Relaxed point defects in HfSnPt (F-43m)

Each is one defect in a periodic cell, named by the atoms that it adds and removes. Nearby atoms may have rearranged, and its site needn't be the most stable one. Unless it was free, the lattice is the bulk crystal's, which may come from another functional.

One Pt vacancy (Hf20Pt19Sn20), relaxed in r2SCAN:
59
Lattice="-3.1722 6.3443 9.5165 6.3443 12.6886 12.6886 6.3443 0 -19.0329" pbc="T T T"
Pt 4.768 1.59 -14.28
Sn 6.344 3.174 -12.697
Pt 4.756 4.766 -11.096
Sn 3.172 3.183 -9.516
Hf 3.235 6.405 -9.455
Sn 6.287 6.402 -9.461
Sn 3.229 6.402 -6.4
Hf 6.282 6.405 -6.406
Sn 6.289 9.459 -6.402
Hf 3.172 3.179 -6.344
Hf 9.514 9.52 -6.342
Pt 1.586 1.586 -4.758
Pt 4.761 4.766 -4.765
Pt 7.925 7.926 -4.768
Sn 3.172 3.174 -3.164
Hf 3.17 6.341 -3.175
Sn 6.344 6.346 -3.185
Hf 6.344 9.516 -3.18
Hf 9.525 12.69 -3.172
Pt 1.591 4.749 -1.579
Pt 4.758 7.93 -1.587
Pt 7.93 11.103 -1.586
Hf 0 6.338 0
Sn 3.172 6.333 0
Hf 3.172 9.523 0
Sn 6.344 9.518 0.004
Hf 6.336 12.69 0
Sn 9.521 12.687 0.001
Hf 9.522 15.862 0.001
Sn 0.056 3.115 0.057
Pt 1.586 7.93 1.586
Pt 4.751 11.112 1.591
Pt 7.93 14.275 1.586
Hf 0.062 3.111 3.11
Sn 0.001 6.333 3.172
Hf 3.172 6.338 3.172
Sn 3.172 9.528 3.172
Hf 6.347 9.52 3.17
Sn 6.336 12.687 3.172
Pt 1.581 4.749 4.751
Pt 4.759 7.931 4.758
Pt 7.938 17.456 4.753
Hf 0.003 6.341 6.347
Sn 3.168 6.342 6.344
Hf 3.167 9.518 6.344
Hf 6.345 12.687 6.339
Sn 6.345 15.863 6.34
Pt 1.576 7.935 7.936
Pt 4.758 11.103 7.93
Sn 3.159 9.515 9.517
Hf 3.172 12.687 9.522
Sn 6.345 12.69 9.53
Hf 6.344 15.86 9.525
Hf -0.062 9.455 9.579
Pt 1.58 11.095 11.1
Pt 4.764 14.271 11.112
Sn 3.18 12.687 12.689
Pt 4.765 17.439 14.277
Sn 3.185 15.859 15.86
